Relaxed point defects in CdCN2 (R-3m)

Each is one defect in a periodic cell, named by the atoms that it adds and removes. Nearby atoms may have rearranged, and its site needn't be the most stable one. Unless it was free, the lattice is the bulk crystal's, which may come from another functional.

One interstitial C atom (C17Cd16N32, charge +4), loosely relaxed in r2SCAN:
65
Lattice="7.0941 -4.0958 -4.8499 0 8.1915 -4.8499 7.0941 4.0958 4.8499" pbc="T T T"
C 8.696 3.339 -7.439
C 10.327 5.812 -7.14
N 8.863 2.948 -6.327
N 7.079 6.175 -6.23
N 6.976 0.084 -6.09
N 5.379 3.151 -6.073
N 3.501 6.115 -6.035
N 10.551 6.157 -6.012
Cd 8.862 -0.524 -5.074
Cd 13.744 7.856 -5.058
Cd 3.635 2.099 -4.916
Cd 7.056 2.13 -4.843
Cd 5.346 5.085 -4.846
Cd 8.887 5.173 -4.597
N 1.45 7.82 -3.806
N 7.817 -2.154 -3.736
N 5.292 0.996 -3.732
N 8.873 1.237 -3.673
N 3.524 4.091 -3.68
N 7.137 4.128 -3.661
N 12.203 7.033 -3.656
N 5.526 7.073 -3.667
N 10.62 4.056 -3.625
N 8.853 7.217 -3.588
C 7.454 -2.1 -2.511
C 5.396 1.053 -2.51
C 3.592 4.099 -2.458
C 14.174 4.152 -2.468
C 7.033 10.164 -2.494
C 3.546 -2.028 -2.422
C 12.401 1.03 -2.427
C 8.899 1.127 -2.443
C 10.564 4.105 -2.394
C 7.182 4.161 -2.425
C 5.406 7.115 -2.439
C 8.863 7.112 -2.361
C 12.352 7.149 -2.441
C 1.597 0.923 -1.813
N 5.522 1.122 -1.286
N 7.06 10.045 -1.266
N 8.92 1.047 -1.22
N 12.408 1.092 -1.186
N 3.67 4.122 -1.222
N 7.217 4.188 -1.2
N 10.519 4.16 -1.166
N 5.312 7.142 -1.217
N 8.882 7.017 -1.134
N 2.137 1.207 -0.674
Cd 4.054 -0.151 -0.209
Cd 5.431 3.146 -0.144
Cd 12.329 3.128 -0.126
Cd 8.876 9.119 -0.132
Cd 7.214 0.044 -0.009
Cd 10.572 0.068 0.036
Cd 3.596 6.191 -0.028
Cd 5.301 9.084 0.039
Cd 8.855 3.094 0.077
Cd 7.095 6.132 0.086
C 1.814 1.024 0.743
N 7.02 2.077 1.135
N 10.685 2.109 1.204
N 5.293 5.077 1.204
N 7.168 8.223 1.158
N 3.097 1.365 1.36
N 8.455 4.894 1.873

One interstitial C atom (C17Cd16N32, charge +3, atomic moments summing to 0.6 μB), loosely relaxed in r2SCAN:
65
Lattice="7.0941 -4.0958 -4.8499 0 8.1915 -4.8499 7.0941 4.0958 4.8499" pbc="T T T"
C 8.843 3.378 -7.381
C 7.436 5.998 -7.358
C 10.326 5.905 -7.115
N 8.872 3.026 -6.236
N 7.095 6.144 -6.219
N 6.982 0.048 -6.069
N 5.371 3.109 -6.099
N 3.534 6.043 -6.062
N 10.584 6.146 -5.966
Cd 3.592 2.093 -4.867
Cd 7.071 2.105 -4.857
Cd 5.357 5.072 -4.856
Cd 12.406 5.034 -4.805
Cd 8.87 5.137 -4.611
N 1.724 7.788 -3.767
N 7.741 -2.307 -3.742
N 5.29 1 -3.742
N 8.871 1.16 -3.683
N 3.508 4.112 -3.716
N 5.477 7.095 -3.691
N 12.371 7.148 -3.708
N 7.118 4.105 -3.639
N 10.637 4.081 -3.612
N 8.865 7.188 -3.59
C 5.412 1.057 -2.521
C 12.277 1.051 -2.474
C 3.602 4.145 -2.493
C 5.389 7.14 -2.455
C 12.432 7.186 -2.478
C 7.022 10.112 -2.482
C 8.879 1.094 -2.446
C 7.164 4.143 -2.401
C 10.554 4.123 -2.38
C 14.165 4.131 -2.449
C 8.849 7.106 -2.358
C 10.655 10.218 -2.444
C 1.375 0.786 -1.678
N 5.548 1.122 -1.3
N 3.702 4.189 -1.265
N 7.052 10.009 -1.256
N 8.886 1.056 -1.222
N 12.218 1.126 -1.245
N 7.197 4.175 -1.178
N 10.486 4.17 -1.156
N 5.324 7.169 -1.233
N 8.844 7.032 -1.132
N 2.192 1.223 -0.674
Cd 4.004 -0.149 -0.278
Cd 1.819 3.493 -0.266
Cd 5.393 3.121 -0.127
Cd 12.307 3.13 -0.137
Cd 8.86 9.14 -0.123
Cd 7.206 0.016 -0.025
Cd 10.571 0.053 0.036
Cd 3.589 6.214 -0.039
Cd 8.829 3.135 0.164
Cd 7.111 6.104 0.159
C 1.882 1.04 0.755
N 7 2.037 1.146
N 10.678 2.102 1.183
N 5.259 5.07 1.154
N 7.153 8.215 1.178
N 3.089 1.612 1.353
N 8.484 4.905 1.922
Cd 6.759 3.901 4.492

N in place of one Cd atom (C16Cd15N33, charge +1), loosely relaxed in r2SCAN:
64
Lattice="7.0941 -4.0958 -4.8499 0 8.1915 -4.8499 7.0941 4.0958 4.8499" pbc="T T T"
C 8.475 3.339 -7.518
N 8.559 3.064 -6.372
N 10.61 6.09 -6.104
N 7.16 -0.012 -6.05
N 5.352 3.113 -6.017
N 3.53 6.168 -5.996
N 7.125 6.171 -5.962
Cd 5.372 -1.082 -4.853
Cd 5.369 5.099 -4.864
Cd 7.01 2.026 -4.828
Cd 10.681 2.053 -4.797
Cd 8.886 5.204 -4.792
N 0.877 8.195 -4.816
Cd 8.9 -0.868 -4.733
N 1.695 7.74 -3.886
N 5.214 1.014 -3.707
N 8.864 1.228 -3.689
N 3.511 4.091 -3.671
N 7.163 4.085 -3.661
N 10.598 4.103 -3.666
N 12.293 7.044 -3.613
N 5.396 7.114 -3.613
N 8.957 7.236 -3.603
N 7.171 -1.704 -3.55
C 5.295 1.052 -2.481
C 8.913 1.101 -2.46
C 12.355 1.072 -2.464
C 7.148 10.062 -2.516
C 3.52 -2.001 -2.385
C 0.074 4.098 -2.43
C 3.491 4.096 -2.439
C 7.164 4.1 -2.43
C 10.585 4.097 -2.433
C 8.911 7.09 -2.391
C 12.368 7.127 -2.406
C 5.298 7.15 -2.389
C 7.151 -1.864 -2.346
N 5.397 1.089 -1.258
N 12.314 1.142 -1.254
N 7.179 9.91 -1.311
N 8.963 0.964 -1.245
N 3.498 4.103 -1.208
N 7.157 4.115 -1.199
N 10.597 4.092 -1.2
N 8.866 6.955 -1.161
N 5.219 7.186 -1.163
N 1.663 0.48 -0.911
Cd 8.878 3.002 -0.059
Cd 10.706 6.152 -0.092
Cd 8.902 9.063 -0.133
Cd 3.867 0.009 -0.011
Cd 7.195 0.004 -0.006
Cd 10.78 0.007 -0.008
Cd 5.365 3.107 0
Cd 7.001 6.168 -0.023
Cd 5.376 9.275 -0.018
N 3.536 2.043 1.132
N 7.112 2.021 1.1
N 5.314 5.095 1.145
N 10.613 2.111 1.239
N 7.166 8.208 1.19
N 8.458 5.059 1.56
C 3.522 2.016 2.371
C 8.402 4.833 2.717

N in place of one Cd atom (C16Cd15N33, charge -1), loosely relaxed in r2SCAN:
64
Lattice="7.0941 -4.0958 -4.8499 0 8.1915 -4.8499 7.0941 4.0958 4.8499" pbc="T T T"
N 10.632 6.141 -6.166
N 7.161 -0.025 -6.072
N 5.404 3.128 -6.052
N 3.588 6.095 -6.094
N 8.896 3.109 -6.035
N 7.142 6.14 -5.955
Cd 5.338 -1.015 -4.871
Cd 3.65 2.107 -4.885
Cd 7.144 2.102 -4.92
Cd 1.796 5.135 -4.86
Cd 5.365 5.138 -4.865
Cd 8.892 5.128 -4.869
Cd 8.851 -0.917 -4.781
N 5.379 1.097 -3.721
N 8.921 1.146 -3.658
N 3.594 4.082 -3.668
N 5.344 7.231 -3.709
N 7.12 4.121 -3.606
N 10.657 4.101 -3.646
N 2.194 7.004 -3.6
N 12.02 6.978 -3.596
N 8.849 7.181 -3.6
N 7.09 -1.542 -3.502
C 12.225 1.165 -2.566
C 5.405 1.089 -2.493
C 5.299 7.204 -2.482
C 7.125 10.05 -2.519
C 8.875 1.075 -2.433
C 3.55 4.06 -2.442
C 7.165 4.143 -2.384
C 10.627 4.146 -2.42
C 1.984 7.114 -2.411
C 8.882 7.12 -2.378
C 12.274 7.112 -2.418
C 7.117 -1.816 -2.322
C 2.404 0.861 -2.158
N 11.962 1.31 -1.396
N 5.4 1.073 -1.265
N 5.259 7.176 -1.254
N 7.129 9.748 -1.346
N 8.831 1.003 -1.208
N 3.51 4.039 -1.213
N 10.605 4.186 -1.188
N 7.196 4.159 -1.149
N 8.914 7.066 -1.143
N 0.281 0.708 -0.59
Cd 3.549 0.004 -0.16
Cd 10.646 0.014 -0.051
Cd 7.055 6.195 -0.06
Cd 7.115 0.025 0.004
Cd 5.346 3.085 -0.018
Cd 8.9 3.052 -0.014
Cd 3.559 6.16 -0.045
Cd 5.344 9.257 -0.034
N 7.164 12.084 0.002
N 3.47 2.006 1.074
N 7.12 2.126 1.119
N 5.368 5.129 1.069
N 10.639 2.072 1.154
N 7.109 8.142 1.173
N 9.175 5.095 1.569
C 3.495 2.018 2.311
C 10.663 2.026 2.38
C 7.14 8.146 2.4

N in place of one Cd atom (C16Cd15N33, charge -3), loosely relaxed in r2SCAN:
64
Lattice="7.0941 -4.0958 -4.8499 0 8.1915 -4.8499 7.0941 4.0958 4.8499" pbc="T T T"
C 7.144 0.115 -7.262
C 10.569 6.042 -7.265
N 3.562 6.119 -6.102
N 7.193 0.214 -6.045
N 8.882 3.077 -5.962
N 10.562 5.996 -6.041
N 7.085 6.134 -5.955
N 5.314 3.087 -5.924
Cd 5.353 -0.976 -4.855
Cd 10.686 8.144 -4.859
Cd 10.648 2.023 -4.795
Cd 7.097 2.113 -4.802
Cd 1.776 5.121 -4.837
Cd 5.311 5.126 -4.841
Cd 8.856 5.102 -4.809
Cd 3.516 8.15 -4.832
Cd 7.11 8.192 -4.824
N 3.547 4.086 -3.673
N 5.332 7.158 -3.68
N 5.3 1.043 -3.616
N 8.841 1.032 -3.628
N 7.09 4.121 -3.625
N 10.635 4.079 -3.622
N 8.871 7.176 -3.62
N 7.104 -1.721 -3.534
N 12.161 6.945 -3.502
N 2.019 6.996 -3.548
C 7.148 10.072 -2.46
C 1.901 1.035 -2.45
C 8.851 1.029 -2.403
C 5.326 1.051 -2.387
C 3.506 4.086 -2.439
C 7.092 4.094 -2.393
C 10.614 4.102 -2.397
C 8.843 7.128 -2.39
C 5.302 7.172 -2.446
C 7.101 -1.896 -2.339
C 1.897 7.087 -2.345
C 12.296 7.063 -2.309
N 13.093 1.707 -1.536
N 12.357 0.155 -1.439
N 2.06 1.107 -1.252
N 7.156 9.89 -1.264
N 8.865 1.021 -1.173
N 5.351 1.06 -1.159
N 3.473 4.084 -1.218
N 7.091 4.069 -1.172
N 10.595 4.122 -1.167
N 8.812 7.082 -1.165
N 5.278 7.187 -1.225
Cd 1.707 3.009 -0.043
Cd 8.861 3.061 0.027
Cd 10.601 6.128 0.037
Cd 5.344 9.264 -0.021
Cd 5.281 3.074 0.111
Cd 7.02 6.114 0.132
N 10.709 2.023 1.14
N 5.263 5.067 1.072
N 3.491 2.002 1.208
N 7.129 2.039 1.159
N 8.856 5.077 1.168
N 7.096 8.191 1.214
C 10.688 2.021 2.371
C 5.411 5.073 2.376

N in place of one Cd atom (C16Cd15N33, charge -5), loosely relaxed in r2SCAN:
64
Lattice="7.0941 -4.0958 -4.8499 0 8.1915 -4.8499 7.0941 4.0958 4.8499" pbc="T T T"
C 7.055 0.449 -7.357
C 3.623 6.054 -7.297
C 10.565 6.053 -7.291
N 6.987 0.631 -6.177
N 3.578 6.013 -6.073
N 10.617 5.991 -6.069
N 5.282 3.144 -6.001
N 8.901 3.107 -5.997
N 7.102 6.05 -5.95
Cd 8.861 5.09 -4.851
Cd 5.337 5.103 -4.839
Cd 7.103 8.126 -4.751
Cd 7.104 2.159 -4.671
Cd 10.571 8.046 -4.721
Cd 3.627 8.057 -4.728
N 3.535 4.118 -3.655
N 10.655 4.09 -3.651
N 8.915 1.258 -3.556
N 7.108 4.216 -3.642
N 1.969 7.035 -3.584
N 12.222 7.01 -3.583
N 5.363 7.111 -3.623
N 8.833 7.1 -3.626
N 5.28 1.362 -3.513
N 7.036 -1.074 -3.306
C 2.359 0.746 -2.703
C 11.857 0.733 -2.702
C 8.816 1.1 -2.353
C 10.723 4.035 -2.428
C 3.469 4.052 -2.433
C 7.104 4.054 -2.413
C 1.884 7.124 -2.376
C 5.27 7.148 -2.386
C 8.924 7.144 -2.388
C 12.303 7.132 -2.376
C 7.103 10.164 -2.431
C 5.38 1.147 -2.322
C 7.067 -1.64 -2.247
N 11.492 0.732 -1.575
N 2.721 0.767 -1.577
N 7.099 3.879 -1.218
N 3.394 3.981 -1.208
N 10.798 3.975 -1.203
N 5.18 7.192 -1.183
N 9.014 7.193 -1.185
N 7.098 10.067 -1.222
N 5.473 0.953 -1.107
N 8.723 0.953 -1.134
Cd 12.587 2.7 -0.254
Cd 1.597 2.716 -0.227
Cd 5.294 2.979 -0.061
Cd 8.901 2.977 -0.063
Cd 3.514 6.08 -0.068
Cd 10.691 6.092 -0.069
Cd 5.373 9.202 -0.018
Cd 8.829 9.213 -0.016
N 5.2 4.959 0.973
N 9.013 4.957 0.971
N 3.435 2.013 1.181
N 10.745 1.992 1.175
N 7.106 2.054 1.185
N 7.107 8.256 1.15
Cd 7.11 5.997 1.635
N 7.103 5.739 3.755

N in place of one Cd atom (C16Cd15N33, charge -2, atomic moments summing to 0.7 μB), loosely relaxed in r2SCAN:
64
Lattice="7.0941 -4.0958 -4.8499 0 8.1915 -4.8499 7.0941 4.0958 4.8499" pbc="T T T"
C 7.116 0.063 -7.248
C 10.595 6.081 -7.245
N 3.544 6.13 -6.108
N 7.145 0.142 -6.024
N 8.858 3.076 -5.994
N 10.557 6.03 -6.021
N 7.079 6.137 -5.954
N 5.311 3.084 -5.946
Cd 5.373 -0.913 -4.761
Cd 3.53 2.047 -4.82
Cd 7.11 2.103 -4.813
Cd 5.304 5.123 -4.842
Cd 8.832 5.075 -4.817
Cd 10.596 8.088 -4.76
Cd 3.492 8.18 -4.841
Cd 7.09 8.19 -4.823
N 3.528 4.108 -3.669
N 5.297 7.168 -3.671
N 8.903 1.046 -3.628
N 5.315 1.101 -3.605
N 10.643 4.036 -3.63
N 7.077 4.109 -3.635
N 1.975 7.035 -3.584
N 8.809 7.131 -3.61
N 7.129 -1.718 -3.534
N 12.152 6.95 -3.525
C 1.897 1.061 -2.454
C 7.116 10.089 -2.457
C 8.91 1.016 -2.402
C 5.328 1.071 -2.377
C 3.516 4.107 -2.438
C 7.101 4.083 -2.406
C 10.661 4.057 -2.404
C 1.862 7.107 -2.379
C 8.825 7.126 -2.382
C 5.287 7.17 -2.44
C 7.109 -1.894 -2.336
C 12.288 7.065 -2.328
N 12.287 0.272 -1.39
N 12.972 1.55 -1.413
N 2.018 1.153 -1.252
N 7.092 9.939 -1.255
N 5.337 1.04 -1.151
N 8.913 0.987 -1.171
N 3.509 4.102 -1.212
N 7.12 4.059 -1.182
N 10.676 4.081 -1.173
N 8.84 7.123 -1.155
N 5.284 7.172 -1.214
Cd 1.752 3.043 -0.009
Cd 5.31 3.058 0.029
Cd 8.884 3.054 0.019
Cd 3.561 6.121 -0.008
Cd 7.078 6.128 0.028
Cd 5.332 9.227 -0.005
Cd 8.838 9.244 0.011
N 5.359 5.068 1.045
N 10.738 1.991 1.135
N 3.549 2.043 1.229
N 7.133 2.039 1.158
N 8.875 5.076 1.161
N 7.087 8.162 1.227
C 5.441 5.038 2.305
C 10.692 2.011 2.369

N in place of one Cd atom (C16Cd15N33, charge -4, atomic moments summing to 0.7 μB), loosely relaxed in r2SCAN:
64
Lattice="7.0941 -4.0958 -4.8499 0 8.1915 -4.8499 7.0941 4.0958 4.8499" pbc="T T T"
C 3.614 6.089 -7.291
C 10.578 6.084 -7.292
C 7.1 6.136 -7.1
N 7.007 0.967 -6.491
N 7.105 -1.581 -6.315
N 3.624 6.055 -6.066
N 10.563 6.05 -6.068
N 8.934 3.137 -5.922
N 5.239 3.167 -5.931
N 7.099 6.093 -5.856
Cd 5.336 5.096 -4.767
Cd 8.859 5.086 -4.773
Cd 7.098 8.143 -4.807
Cd 7.097 2.139 -4.713
Cd 3.659 8.076 -4.708
Cd 10.532 8.08 -4.708
N 5.365 0.906 -3.667
N 8.828 0.908 -3.67
N 3.546 4.038 -3.638
N 10.658 4.04 -3.64
N 7.099 4.078 -3.555
N 5.396 7.113 -3.606
N 8.798 7.104 -3.606
N 2.079 6.962 -3.495
N 12.116 6.97 -3.504
N 7.102 -2.007 -3.45
C 14.16 4.688 -2.759
C 2.14 0.755 -2.475
C 12.053 0.763 -2.479
C 5.382 0.943 -2.439
C 8.808 0.941 -2.442
C 3.516 4.027 -2.414
C 10.679 4.027 -2.415
C 5.282 7.145 -2.369
C 8.906 7.135 -2.369
C 7.1 4.076 -2.317
C 1.948 7.104 -2.298
C 12.235 7.124 -2.306
N 2.264 0.699 -1.289
N 11.912 0.716 -1.295
N 7.098 10.234 -1.315
N 5.401 0.984 -1.211
N 8.788 0.979 -1.214
N 3.486 4.007 -1.185
N 10.701 4.006 -1.186
N 5.169 7.188 -1.166
N 9.012 7.174 -1.165
N 7.1 4.084 -1.104
Cd 1.661 2.825 -0.129
Cd 12.543 2.83 -0.132
Cd 5.33 9.298 -0.109
Cd 8.87 9.29 -0.106
Cd 5.302 3.032 -0.04
Cd 8.894 3.029 -0.038
Cd 3.521 6.066 0.003
Cd 10.68 6.071 -0.002
N 7.102 8.355 0.905
N 7.099 2.03 1.082
N 5.18 4.979 1.14
N 9.028 4.979 1.143
N 3.509 2.02 1.179
N 10.688 2.025 1.181
Cd 7.104 6.167 1.161
C 7.098 2.036 2.326

Cd in place of one N atom (C16Cd17N31, charge +1), loosely relaxed in r2SCAN:
64
Lattice="7.0941 -4.0958 -4.8499 0 8.1915 -4.8499 7.0941 4.0958 4.8499" pbc="T T T"
C 7.095 0.047 -7.245
C 5.377 3.13 -7.224
C 8.812 3.129 -7.225
C 7.095 6.162 -7.242
N 3.489 6.216 -6.066
N 10.699 6.216 -6.066
N 7.094 0.027 -6.015
N 5.39 3.13 -5.992
N 8.797 3.13 -5.992
N 7.093 6.165 -5.998
Cd 5.233 5.226 -4.95
Cd 7.093 -4.049 -4.861
Cd 7.093 1.99 -4.851
Cd 8.954 5.224 -4.947
Cd 3.553 2.072 -4.824
Cd 10.636 2.073 -4.821
Cd 1.778 5.213 -4.787
Cd 12.409 5.213 -4.786
N 3.626 4.165 -3.661
N 10.563 4.163 -3.662
N 7.096 -2.024 -3.613
N 5.178 0.938 -3.641
N 9.013 0.938 -3.641
N 1.74 7.224 -3.605
N 12.452 7.223 -3.604
N 5.208 7.313 -3.623
N 8.98 7.312 -3.623
C 7.095 2.964 -2.782
Cd 7.094 5.481 -2.654
C 5.182 0.9 -2.413
C 9.007 0.899 -2.412
C 3.642 4.141 -2.43
C 10.545 4.139 -2.431
C 5.134 7.384 -2.399
C 9.054 7.383 -2.398
N 7.094 2.981 -1.606
N 1.717 1.09 -1.264
N 12.47 1.09 -1.264
N 5.226 0.903 -1.186
N 8.962 0.901 -1.186
N 3.646 4.116 -1.202
N 10.54 4.114 -1.203
N 5.167 7.354 -1.167
N 9.02 7.355 -1.166
N 7.094 10.284 -1.178
Cd 3.447 0.05 -0.022
Cd 10.743 0.049 -0.02
Cd 7.094 0.072 -0.025
Cd 5.306 3.01 0.019
Cd 8.886 3.01 0.019
Cd 1.791 3.093 -0.036
Cd 12.395 3.093 -0.037
Cd 7.094 6.306 0.014
N 5.411 5.112 1.123
N 8.78 5.112 1.123
N 3.522 2.067 1.18
N 7.096 2.077 1.211
N 10.669 2.066 1.18
N 7.096 8.261 1.226
C 3.563 2.094 2.406
C 7.095 2.082 2.446
C 10.626 2.094 2.407
C 5.4 5.148 2.357
C 8.788 5.148 2.357

Cd in place of one N atom (C16Cd17N31, charge +3), loosely relaxed in r2SCAN:
64
Lattice="7.0941 -4.0958 -4.8499 0 8.1915 -4.8499 7.0941 4.0958 4.8499" pbc="T T T"
C 7.094 -0.002 -7.2
C 5.353 3.06 -7.247
C 8.836 3.06 -7.249
C 7.095 6.059 -7.133
N 3.355 6.28 -6.109
N 10.832 6.28 -6.109
N 7.093 -0.08 -5.975
N 5.385 3.019 -6.007
N 8.802 3.018 -6.009
N 7.094 6.035 -5.884
Cd 4.913 5.044 -5.21
Cd 9.275 5.042 -5.21
Cd 7.094 -4.075 -4.851
Cd 7.095 1.954 -4.858
Cd 5.323 -1.017 -4.841
Cd 8.866 -1.016 -4.842
Cd 3.541 2.007 -4.784
Cd 10.648 2.005 -4.784
Cd 1.712 5.164 -4.787
Cd 12.478 5.166 -4.787
N 3.553 4.113 -3.669
N 10.639 4.113 -3.669
N 5.339 1.051 -3.639
N 8.853 1.051 -3.638
Cd 7.096 5.711 -3.63
N 5.348 7.129 -3.598
N 8.845 7.127 -3.6
N 1.789 7.2 -3.619
N 12.404 7.2 -3.618
N 7.097 -2.075 -3.499
C 7.094 3.901 -2.556
C 5.313 1.027 -2.411
C 8.876 1.027 -2.41
C 3.585 4.125 -2.433
C 10.605 4.125 -2.434
C 5.305 7.18 -2.352
C 8.885 7.179 -2.353
N 7.092 3.674 -1.407
N 5.284 1.012 -1.181
N 8.902 1.012 -1.18
N 1.728 1.062 -1.209
N 12.458 1.064 -1.206
N 3.592 4.115 -1.208
N 10.595 4.115 -1.208
N 7.094 10.256 -1.172
N 5.304 7.199 -1.13
N 8.883 7.198 -1.132
Cd 7.094 0.206 -0.081
Cd 3.506 0.036 -0.02
Cd 10.682 0.036 -0.019
Cd 5.27 3.061 0.053
Cd 8.917 3.059 0.052
Cd 7.094 6.26 0.2
N 3.514 2.044 1.15
N 10.675 2.045 1.151
N 7.095 2.115 1.218
N 5.38 5.102 1.181
N 8.809 5.101 1.179
N 7.095 8.268 1.275
C 3.623 2.115 2.366
C 10.564 2.116 2.366
C 5.377 5.129 2.42
C 8.811 5.128 2.417
C 7.095 2.082 2.451

Cd in place of one N atom (C16Cd17N31, charge -1), loosely relaxed in r2SCAN:
64
Lattice="7.0941 -4.0958 -4.8499 0 8.1915 -4.8499 7.0941 4.0958 4.8499" pbc="T T T"
C 5.394 3.018 -7.244
C 8.794 3.02 -7.246
C 3.657 6.164 -7.213
C 10.534 6.166 -7.216
N 7.098 6.611 -6.266
N 7.093 -0.022 -6.092
N 5.459 3.017 -6.021
N 8.727 3.022 -6.023
N 3.734 6.181 -5.986
N 10.457 6.18 -5.988
Cd 5.565 5.144 -4.904
Cd 8.622 5.15 -4.905
Cd 7.092 1.917 -4.795
Cd 3.609 2.074 -4.823
Cd 10.581 2.072 -4.823
Cd 1.863 5.168 -4.804
Cd 12.324 5.168 -4.804
Cd 3.518 8.195 -4.815
Cd 10.669 8.193 -4.817
N 7.095 -2.065 -3.821
N 5.194 0.871 -3.621
N 8.997 0.869 -3.618
N 3.726 4.147 -3.608
N 10.457 4.151 -3.609
N 1.765 7.137 -3.629
N 12.426 7.136 -3.627
N 5.345 7.426 -3.62
N 8.841 7.416 -3.62
C 7.095 2.915 -2.803
C 7.096 -1.805 -2.608
Cd 7.091 5.497 -2.6
C 5.165 0.946 -2.394
C 9.026 0.942 -2.391
C 3.654 4.117 -2.388
C 10.531 4.12 -2.388
C 5.045 7.488 -2.427
C 9.142 7.484 -2.427
N 7.097 3.077 -1.631
N 1.777 0.963 -1.224
N 12.408 0.963 -1.225
N 5.166 1.058 -1.174
N 9.023 1.052 -1.171
N 3.574 4.095 -1.155
N 10.615 4.096 -1.156
N 4.78 7.502 -1.236
N 9.408 7.505 -1.237
N 7.092 10.22 -1.189
Cd 1.799 3.026 -0.061
Cd 12.391 3.024 -0.061
Cd 7.095 6.186 -0.074
Cd 7.094 0.185 0.001
Cd 5.271 3.081 0.038
Cd 8.922 3.082 0.038
Cd 7.093 12.267 0.004
N 7.094 8.212 1.146
N 7.095 2.228 1.209
N 5.289 5.143 1.167
N 8.903 5.144 1.168
N 3.522 2.047 1.258
N 10.669 2.043 1.26
C 7.094 2.126 2.44
C 5.298 5.099 2.396
C 8.891 5.1 2.396
C 7.094 8.195 2.378

Cd in place of one N atom (C16Cd17N31, charge -3), loosely relaxed in r2SCAN:
64
Lattice="7.0941 -4.0958 -4.8499 0 8.1915 -4.8499 7.0941 4.0958 4.8499" pbc="T T T"
N 7.092 6.523 -6.199
N 7.094 -0.011 -6.106
N 5.378 2.888 -6.071
N 8.808 2.894 -6.068
N 3.544 6.248 -5.99
N 10.638 6.245 -5.986
Cd 7.094 2.008 -4.856
Cd 7.096 -4.069 -4.843
Cd 1.791 5.178 -4.798
Cd 12.398 5.177 -4.8
Cd 5.289 5.141 -4.709
Cd 8.899 5.14 -4.713
N 7.097 -2.048 -3.774
N 5.201 0.931 -3.661
N 8.992 0.932 -3.66
N 1.741 7.178 -3.667
N 12.45 7.179 -3.669
N 5.307 7.803 -3.601
N 8.881 7.803 -3.601
N 3.225 3.875 -3.501
N 10.96 3.88 -3.503
C 7.099 2.881 -2.825
Cd 7.09 5.322 -2.743
C 7.095 -1.837 -2.542
C 3.583 -1.96 -2.368
C 10.603 -1.961 -2.364
C 5.146 0.965 -2.437
C 9.043 0.964 -2.437
C 1.725 7.075 -2.433
C 12.463 7.071 -2.436
C 5.097 7.663 -2.41
C 9.09 7.661 -2.411
C 3.389 3.953 -2.305
C 10.8 3.954 -2.307
N 7.097 2.965 -1.643
N 1.736 1.029 -1.233
N 5.134 1.038 -1.216
N 9.051 1.035 -1.215
N 12.448 1.027 -1.232
N 4.922 7.475 -1.214
N 9.266 7.473 -1.215
N 7.093 10.273 -1.21
N 3.565 4.055 -1.085
N 10.626 4.053 -1.086
Cd 7.096 6.149 -0.241
Cd 3.465 0.062 0.023
Cd 7.094 0.126 -0.024
Cd 10.72 0.06 0.024
Cd 5.288 3.042 0.002
Cd 8.904 3.039 0.002
Cd 1.755 3.056 -0.018
Cd 12.437 3.055 -0.016
Cd 3.579 6.124 -0.031
Cd 10.609 6.122 -0.028
N 7.094 8.163 1.134
N 7.095 2.264 1.191
N 5.335 5.056 1.164
N 8.856 5.053 1.164
N 3.478 2.114 1.258
N 10.715 2.112 1.255
C 7.094 2.17 2.417
C 5.341 5.088 2.386
C 8.846 5.087 2.385
C 7.094 8.172 2.363

Cd in place of one N atom (C16Cd17N31, charge +2, atomic moments summing to 0.6 μB), loosely relaxed in r2SCAN:
64
Lattice="7.0941 -4.0958 -4.8499 0 8.1915 -4.8499 7.0941 4.0958 4.8499" pbc="T T T"
C 7.095 0.078 -7.197
C 5.362 3.098 -7.244
C 8.827 3.097 -7.245
C 7.095 6.12 -7.202
N 3.444 6.231 -6.085
N 10.742 6.233 -6.084
N 7.094 0.017 -5.971
N 5.384 3.072 -6.01
N 8.802 3.071 -6.011
N 7.094 6.115 -5.95
Cd 5.136 5.17 -5.078
Cd 9.054 5.169 -5.079
Cd 7.094 -4.061 -4.865
Cd 3.548 2.047 -4.809
Cd 7.094 1.997 -4.786
Cd 10.641 2.049 -4.808
Cd 1.77 5.206 -4.79
Cd 12.417 5.206 -4.79
N 3.619 4.156 -3.678
N 10.57 4.155 -3.679
N 7.096 -2.051 -3.57
N 5.24 0.968 -3.641
N 8.95 0.969 -3.639
N 1.766 7.221 -3.623
N 5.307 7.22 -3.593
N 8.886 7.221 -3.593
N 12.427 7.222 -3.622
Cd 7.092 5.62 -2.946
C 7.093 3.291 -2.782
C 5.235 0.936 -2.413
C 8.953 0.937 -2.411
C 3.634 4.145 -2.444
C 10.554 4.143 -2.445
C 5.25 7.289 -2.358
C 8.94 7.29 -2.359
N 7.093 3.246 -1.596
N 5.257 0.934 -1.184
N 8.93 0.935 -1.182
N 1.725 1.077 -1.247
N 12.462 1.078 -1.246
N 3.635 4.125 -1.216
N 10.552 4.123 -1.217
N 7.094 10.27 -1.176
N 5.284 7.269 -1.127
N 8.903 7.268 -1.128
Cd 7.093 0.093 -0.058
Cd 3.487 0.035 -0.016
Cd 10.705 0.035 -0.017
Cd 5.297 3.032 0.024
Cd 8.893 3.033 0.023
Cd 1.795 3.087 -0.025
Cd 12.393 3.087 -0.026
Cd 7.094 6.321 0.173
N 5.406 5.107 1.14
N 8.783 5.107 1.139
N 3.527 2.056 1.164
N 7.095 2.086 1.212
N 10.663 2.055 1.163
N 7.095 8.33 1.275
C 3.588 2.098 2.388
C 7.095 2.08 2.446
C 10.601 2.096 2.387
C 5.393 5.139 2.378
C 8.795 5.139 2.377
